Relaxed structures from a DFT study of NiCp2 adsorbed on Si(100)-(2×1), with one Cl on each dimer atom

They can include metastable forms and reference structures, such as a clean host or a free molecule. Learned potentials proposed many of the starting structures, and made any amorphous part.

A slab (C10Cl8H26NiSi56, net moment 2 μB), relaxed in r2SCAN+rVV10 with the first 32 atoms held:
101
Lattice="10.8715 0 0 0 10.8715 0 0 0 32" pbc="T T F"
H 0.805 0.805 5.004
H 6.24 0.804 5
H 1.913 1.913 5.004
H 7.35 1.914 5
H 3.523 3.523 5.004
H 8.958 3.522 5
H 4.63 4.63 5.004
H 10.068 4.632 5
H 0.804 6.24 5
H 6.241 6.241 5.004
H 7.348 7.348 5.004
H 1.914 7.35 5
H 3.522 8.958 5
H 8.959 8.959 5.004
H 4.632 10.068 5
H 10.066 10.066 5.004
Si 0 0 5.927
Si 5.436 0 5.927
Si 2.718 2.718 5.927
Si 8.154 2.718 5.927
Si 0 5.436 5.927
Si 5.436 5.436 5.927
Si 2.718 8.154 5.927
Si 8.154 8.154 5.927
Si 4.077 1.359 7.286
Si 9.513 1.359 7.286
Si 1.359 4.077 7.286
Si 6.795 4.077 7.286
Si 4.077 6.795 7.286
Si 9.513 6.795 7.286
Si 1.359 9.513 7.286
Si 6.795 9.513 7.286
Si 8.133 0.021 8.642
Si 5.457 2.697 8.642
Si 10.851 2.74 8.641
Si 8.175 5.415 8.641
Si 2.697 5.457 8.642
Si 0.021 8.133 8.642
Si 5.415 8.175 8.641
Si 2.739 10.85 8.641
Si 1.359 1.359 9.921
Si 4.077 4.076 9.923
Si 6.795 6.795 9.922
Si 9.512 9.513 9.924
Si 6.794 1.359 10.075
Si 9.513 4.078 10.073
Si 1.359 6.795 10.074
Si 4.076 9.512 10.073
Si 0 0.002 11.239
Si 2.718 2.715 11.239
Si 5.437 5.436 11.239
Si 8.152 8.153 11.24
Si 8.155 2.72 11.467
Si -0.001 5.436 11.469
Si 2.717 8.153 11.469
Si 5.434 10.87 11.467
Si 9.577 1.296 12.718
Si 4.01 1.42 12.719
Si 1.423 4.008 12.717
Si 6.732 4.142 12.718
Si 4.143 6.729 12.718
Si 9.445 6.859 12.72
Si 6.856 9.447 12.718
Si 1.293 9.58 12.718
Si 2.212 0.504 13.928
Si 0.504 2.212 13.926
Si 4.936 3.216 13.921
Si 3.23 4.921 13.911
Si 7.647 5.941 13.926
Si 5.94 7.649 13.926
Si 10.358 8.668 13.914
Si 8.651 10.373 13.921
Cl 2.702 0.004 15.872
Cl 0.009 2.711 15.87
Cl 5.425 2.727 15.865
Cl 2.741 5.4 15.863
Cl 8.141 5.449 15.871
Cl 5.441 8.141 15.87
Cl 10.842 8.191 15.868
Cl 8.162 10.863 15.865
H 0.059 5.542 17.073
H 2.631 8.053 17.091
C 0.06 5.534 18.151
C 2.643 8.03 18.169
H 1.581 3.969 18.628
H 4.139 6.431 18.611
H 9.442 7.113 18.661
H 1.136 9.581 18.712
C 0.865 4.697 18.977
C 10.142 6.361 18.991
C 3.445 7.173 18.977
C 1.857 8.841 19.027
Ni 1.362 6.763 19.349
C 0.577 5.013 20.329
C 10.47 6.049 20.339
C 3.148 7.45 20.335
C 2.158 8.475 20.367
H 1.038 4.569 21.197
H 10.057 6.52 21.217
H 3.574 6.952 21.193
H 1.709 8.892 21.255

A slab (C10Cl8H26NiSi56, net moment 2 μB), relaxed in r2SCAN+rVV10 with the first 32 atoms held:
101
Lattice="10.8715 0 0 0 10.8715 0 0 0 32" pbc="T T F"
H 0.805 0.805 5.004
H 6.24 0.804 5
H 1.913 1.913 5.004
H 7.35 1.914 5
H 3.523 3.523 5.004
H 8.958 3.522 5
H 4.63 4.63 5.004
H 10.068 4.632 5
H 0.804 6.24 5
H 6.241 6.241 5.004
H 7.348 7.348 5.004
H 1.914 7.35 5
H 3.522 8.958 5
H 8.959 8.959 5.004
H 4.632 10.068 5
H 10.066 10.066 5.004
Si 0 0 5.927
Si 5.436 0 5.927
Si 2.718 2.718 5.927
Si 8.154 2.718 5.927
Si 0 5.436 5.927
Si 5.436 5.436 5.927
Si 2.718 8.154 5.927
Si 8.154 8.154 5.927
Si 4.077 1.359 7.286
Si 9.513 1.359 7.286
Si 1.359 4.077 7.286
Si 6.795 4.077 7.286
Si 4.077 6.795 7.286
Si 9.513 6.795 7.286
Si 1.359 9.513 7.286
Si 6.795 9.513 7.286
Si 8.133 0.022 8.642
Si 5.457 2.697 8.642
Si 10.851 2.74 8.641
Si 8.175 5.415 8.641
Si 2.697 5.457 8.642
Si 0.021 8.133 8.642
Si 5.414 8.175 8.641
Si 2.739 10.851 8.641
Si 1.359 1.359 9.921
Si 4.077 4.077 9.923
Si 6.795 6.795 9.921
Si 9.512 9.513 9.924
Si 6.795 1.36 10.075
Si 9.513 4.078 10.073
Si 1.359 6.795 10.074
Si 4.076 9.512 10.073
Si 0 0.003 11.239
Si 2.718 2.716 11.239
Si 5.438 5.436 11.239
Si 8.151 8.154 11.239
Si 5.434 -0.001 11.466
Si 8.155 2.72 11.466
Si 0 5.437 11.469
Si 2.717 8.154 11.469
Si 9.578 1.298 12.718
Si 4.011 1.422 12.718
Si 1.423 4.01 12.717
Si 6.732 4.143 12.718
Si 4.144 6.731 12.717
Si 9.445 6.86 12.718
Si 6.856 9.448 12.718
Si 1.294 9.581 12.718
Si 2.212 0.506 13.926
Si 0.505 2.214 13.926
Si 4.937 3.217 13.92
Si 3.231 4.923 13.911
Si 7.648 5.942 13.926
Si 5.941 7.649 13.926
Si 10.356 8.669 13.912
Si 8.651 10.375 13.92
Cl 2.704 0.01 15.871
Cl 0.012 2.711 15.87
Cl 5.426 2.729 15.865
Cl 2.748 5.406 15.864
Cl 8.144 5.45 15.871
Cl 5.442 8.142 15.87
Cl 10.836 8.19 15.866
Cl 8.162 10.864 15.864
H 0.081 5.535 17.067
H 2.62 8.073 17.066
C 0.085 5.532 18.144
C 2.622 8.071 18.143
H 1.64 4.003 18.625
H 4.154 6.52 18.628
H 9.429 7.078 18.649
H 1.072 9.596 18.645
C 0.908 4.716 18.972
C 10.147 6.345 18.984
C 3.438 7.251 18.973
C 1.807 8.88 18.981
Ni 1.359 6.797 19.332
C 0.619 5.037 20.322
C 10.482 6.047 20.329
C 3.115 7.541 20.322
C 2.104 8.548 20.327
H 1.093 4.61 21.192
H 10.061 6.513 21.207
H 3.543 7.07 21.194
H 1.636 8.97 21.204

A slab (C10Cl8H26NiSi56, net moment 2 μB), relaxed in r2SCAN+rVV10 with the first 32 atoms held:
101
Lattice="10.8715 0 0 0 10.8715 0 0 0 32" pbc="T T F"
H 0.805 0.805 5.004
H 6.24 0.804 5
H 1.913 1.913 5.004
H 7.35 1.914 5
H 3.523 3.523 5.004
H 8.958 3.522 5
H 4.63 4.63 5.004
H 10.068 4.632 5
H 0.804 6.24 5
H 6.241 6.241 5.004
H 7.348 7.348 5.004
H 1.914 7.35 5
H 3.522 8.958 5
H 8.959 8.959 5.004
H 4.632 10.068 5
H 10.066 10.066 5.004
Si 0 0 5.927
Si 5.436 0 5.927
Si 2.718 2.718 5.927
Si 8.154 2.718 5.927
Si 0 5.436 5.927
Si 5.436 5.436 5.927
Si 2.718 8.154 5.927
Si 8.154 8.154 5.927
Si 4.077 1.359 7.286
Si 9.513 1.359 7.286
Si 1.359 4.077 7.286
Si 6.795 4.077 7.286
Si 4.077 6.795 7.286
Si 9.513 6.795 7.286
Si 1.359 9.513 7.286
Si 6.795 9.513 7.286
Si 8.133 0.021 8.642
Si 5.456 2.697 8.642
Si 10.851 2.739 8.642
Si 8.176 5.415 8.641
Si 2.697 5.457 8.642
Si 0.021 8.132 8.641
Si 5.415 8.175 8.642
Si 2.739 10.852 8.642
Si 1.36 1.36 9.924
Si 4.077 4.077 9.924
Si 6.797 6.795 9.921
Si 9.512 9.511 9.922
Si 6.793 1.359 10.073
Si 9.513 4.078 10.074
Si 1.358 6.794 10.074
Si 4.077 9.514 10.073
Si 2.719 2.718 11.243
Si 5.44 5.435 11.237
Si 8.154 8.154 11.241
Si 0.001 10.868 11.237
Si 5.435 0 11.47
Si 8.152 2.719 11.466
Si 10.87 5.438 11.47
Si 2.717 8.155 11.466
Si 9.574 1.289 12.709
Si 4.012 1.423 12.723
Si 1.422 4.013 12.721
Si 6.731 4.143 12.72
Si 4.147 6.733 12.709
Si 9.446 6.861 12.723
Si 6.859 9.447 12.719
Si 1.292 9.575 12.72
Si 2.211 0.502 13.924
Si 0.499 2.206 13.91
Si 4.933 3.224 13.923
Si 3.23 4.935 13.911
Si 7.646 5.943 13.927
Si 5.938 7.651 13.925
Si 10.364 8.661 13.928
Si 8.656 10.368 13.924
Cl 2.691 0.021 15.875
Cl 8.156 -0.001 15.863
Cl 5.416 2.744 15.875
Cl 10.855 2.684 15.856
Cl 2.756 5.452 15.858
Cl 8.138 5.455 15.874
Cl 5.436 8.152 15.863
Cl 10.852 8.17 15.875
H 0.118 5.322 17.047
H 2.648 2.813 17.255
C 0.071 5.366 18.122
C 2.581 2.824 18.331
H 9.365 3.864 18.61
H 1.626 6.889 18.624
H 0.977 1.327 18.737
H 4.098 4.356 18.902
C 10.079 4.598 18.95
C 0.866 6.2 18.958
C 1.699 2.034 19.117
C 3.351 3.639 19.205
Ni 1.261 4.127 19.417
C 10.353 4.941 20.299
C 0.506 5.934 20.303
C 1.908 2.375 20.478
C 2.932 3.368 20.533
H 9.881 4.516 21.172
H 0.944 6.388 21.179
H 1.376 1.969 21.325
H 3.307 3.841 21.427

A slab (C10Cl8H26NiSi56, net moment 2 μB), relaxed in r2SCAN+rVV10 with the first 32 atoms held:
101
Lattice="10.8715 0 0 0 10.8715 0 0 0 32" pbc="T T F"
H 0.805 0.805 5.004
H 6.24 0.804 5
H 1.913 1.913 5.004
H 7.35 1.914 5
H 3.523 3.523 5.004
H 8.958 3.522 5
H 4.63 4.63 5.004
H 10.068 4.632 5
H 0.804 6.24 5
H 6.241 6.241 5.004
H 7.348 7.348 5.004
H 1.914 7.35 5
H 3.522 8.958 5
H 8.959 8.959 5.004
H 4.632 10.068 5
H 10.066 10.066 5.004
Si 0 0 5.927
Si 5.436 0 5.927
Si 2.718 2.718 5.927
Si 8.154 2.718 5.927
Si 0 5.436 5.927
Si 5.436 5.436 5.927
Si 2.718 8.154 5.927
Si 8.154 8.154 5.927
Si 4.077 1.359 7.286
Si 9.513 1.359 7.286
Si 1.359 4.077 7.286
Si 6.795 4.077 7.286
Si 4.077 6.795 7.286
Si 9.513 6.795 7.286
Si 1.359 9.513 7.286
Si 6.795 9.513 7.286
Si 8.133 0.021 8.642
Si 5.457 2.697 8.642
Si 10.851 2.739 8.641
Si 8.175 5.415 8.641
Si 2.697 5.457 8.642
Si 0.021 8.133 8.642
Si 5.414 8.175 8.641
Si 2.739 10.85 8.641
Si 1.358 1.359 9.921
Si 4.076 4.076 9.924
Si 6.794 6.794 9.921
Si 9.511 9.512 9.924
Si 6.794 1.359 10.075
Si 9.513 4.077 10.073
Si 1.358 6.794 10.074
Si 4.075 9.511 10.073
Si -0.001 0.001 11.239
Si 2.717 2.716 11.24
Si 5.436 5.435 11.239
Si 8.15 8.153 11.239
Si 8.154 2.719 11.467
Si 0 5.435 11.469
Si 2.717 8.153 11.469
Si 5.434 10.87 11.467
Si 9.577 1.296 12.718
Si 4.01 1.42 12.719
Si 1.423 4.008 12.719
Si 6.731 4.141 12.718
Si 4.142 6.729 12.719
Si 9.443 6.858 12.717
Si 6.855 9.446 12.719
Si 1.293 9.579 12.717
Si 2.212 0.503 13.926
Si 0.504 2.21 13.926
Si 4.936 3.215 13.921
Si 3.23 4.921 13.914
Si 7.646 5.94 13.925
Si 5.939 7.648 13.927
Si 10.356 8.666 13.911
Si 8.651 10.372 13.921
Cl 2.703 0.003 15.87
Cl 0.011 2.704 15.871
Cl 5.426 2.725 15.865
Cl 2.745 5.4 15.868
Cl 8.14 5.446 15.87
Cl 5.439 8.138 15.871
Cl 10.837 8.179 15.863
Cl 8.163 10.86 15.866
H 0.062 5.495 17.059
H 2.618 8.045 17.09
C 0.043 5.501 18.136
C 2.594 8.053 18.167
H 9.39 7.064 18.594
H 1.019 9.568 18.617
H 1.593 3.992 18.672
H 4.096 6.498 18.709
C 0.852 4.709 18.99
C 10.099 6.333 18.951
C 3.372 7.234 19.024
C 1.746 8.856 18.977
Ni 1.292 6.786 19.342
C 0.525 5.04 20.339
C 10.39 6.038 20.314
C 2.02 8.55 20.341
C 3.02 7.546 20.371
H 0.98 4.618 21.221
H 9.945 6.514 21.174
H 1.529 8.985 21.199
H 3.429 7.082 21.255
